Relaxed crystal structures

HfPtGa (F-43m), relaxed in r2SCAN:
{"group": "F-43m", "cell": {"a": 6.175}, "sites": [["Hf", "4a", 0, 0, 0], ["Ga", "4b", 0.5, 0.5, 0.5], ["Pt", "4c", 0.25, 0.25, 0.25]]}

TiCoPtGa (F-43m), relaxed in r2SCAN:
{"group": "F-43m", "cell": {"a": 6.072}, "sites": [["Ti", "4a", 0, 0, 0], ["Ga", "4b", 0.5, 0.5, 0.5], ["Pt", "4c", 0.25, 0.25, 0.25], ["Co", "4d", 0.75, 0.75, 0.75]]}

ScCoPtGa (F-43m), relaxed in r2SCAN:
{"group": "F-43m", "cell": {"a": 6.205}, "sites": [["Sc", "4a", 0, 0, 0], ["Ga", "4b", 0.5, 0.5, 0.5], ["Pt", "4c", 0.25, 0.25, 0.25], ["Co", "4d", 0.75, 0.75, 0.75]]}

Lu2PtGa (Fm-3m), relaxed in r2SCAN:
{"group": "Fm-3m", "cell": {"a": 6.887}, "sites": [["Ga", "4a", 0, 0, 0], ["Pt", "4b", 0.5, 0.5, 0.5], ["Lu", "8c", 0.25, 0.25, 0.25]]}

Ni2PtGa (P4/mmm), relaxed in PBEsol:
{"group": "P4/mmm", "cell": {"a": 3.663, "c": 3.674}, "sites": [["Ga", "1a", 0, 0, 0], ["Pt", "1c", 0.5, 0.5, 0], ["Ni", "2e", 0, 0.5, 0.5]]}

HfTa7Pt8Ga8 (F-43m), relaxed in r2SCAN:
{"group": "F-43m", "cell": {"a": 12.074}, "sites": [["Hf", "4a", 0, 0, 0], ["Ta", "4b", 0.5, 0.5, 0.5], ["Ta", "24g", -0.0007, 0.25, 0.25], ["Ga", "24f", 0.2508, 0, 0], ["Ga", "4c", 0.25, 0.25, 0.25], ["Ga", "4d", 0.75, 0.75, 0.75], ["Pt", "16e", 0.1273, 0.1273, 0.1273], ["Pt", "16e", 0.625, 0.625, 0.625]]}

Ta8CoPt7Ga8 (F-43m), relaxed in r2SCAN:
{"group": "F-43m", "cell": {"a": 11.963}, "sites": [["Co", "4a", 0, 0, 0], ["Pt", "4b", 0.5, 0.5, 0.5], ["Pt", "24g", -0.0008, 0.25, 0.25], ["Ta", "16e", 0.1199, 0.1199, 0.1199], ["Ta", "16e", 0.6249, 0.6249, 0.6249], ["Ga", "16e", 0.8796, 0.8796, 0.8796], ["Ga", "16e", 0.374, 0.374, 0.374]]}

TiTa15Pt16Ga16 (I-43m), relaxed in PBEsol:
{"group": "I-43m", "cell": {"a": 11.983}, "sites": [["Ti", "2a", 0, 0, 0], ["Ta", "6b", 0, 0.5, 0.5], ["Ta", "24g", 0.2496, 0.2496, -0.0001], ["Ga", "12e", 0.2483, 0, 0], ["Ga", "12d", 0.25, 0.5, 0], ["Ga", "8c", 0.2501, 0.2501, 0.2501], ["Pt", "8c", 0.1255, 0.1255, 0.1255], ["Pt", "24g", 0.375, 0.375, 0.1248]]}

TiTa15Pt16Ga16 (I-43m), relaxed in r2SCAN:
{"group": "I-43m", "cell": {"a": 12.033}, "sites": [["Ti", "2a", 0, 0, 0], ["Ta", "6b", 0, 0.5, 0.5], ["Ta", "24g", 0.2496, 0.2496, -0.0002], ["Ga", "12e", 0.2484, 0, 0], ["Ga", "12d", 0.25, 0.5, 0], ["Ga", "8c", 0.2501, 0.2501, 0.2501], ["Pt", "8c", 0.1255, 0.1255, 0.1255], ["Pt", "24g", 0.375, 0.375, 0.1248]]}

PtGa (P213), relaxed in PBEsol:
{"group": "P2_13", "cell": {"a": 4.903}, "sites": [["Pt", "4a", 0.3524, 0.3524, 0.3524], ["Ga", "4a", 0.6566, 0.6566, 0.6566]]}

Ni2PtGa (I-4m2), relaxed in r2SCAN:
{"group": "I-4m2", "cell": {"a": 3.75, "c": 7.12}, "sites": [["Ga", "2a", 0, 0, 0], ["Ni", "2b", 0, 0, 0.5], ["Pt", "2c", 0, 0.5, 0.25], ["Ni", "2d", 0, 0.5, 0.75]]}

Ni2PtGa (Cmcm), relaxed in r2SCAN:
{"group": "Cmcm", "cell": {"a": 5.229, "b": 9.161, "c": 4.17}, "sites": [["Ga", "4c", 0, 0.3416, 0.25], ["Pt", "4c", 0, 0.8271, 0.25], ["Ni", "8g", 0.2478, 0.0752, 0.25]]}
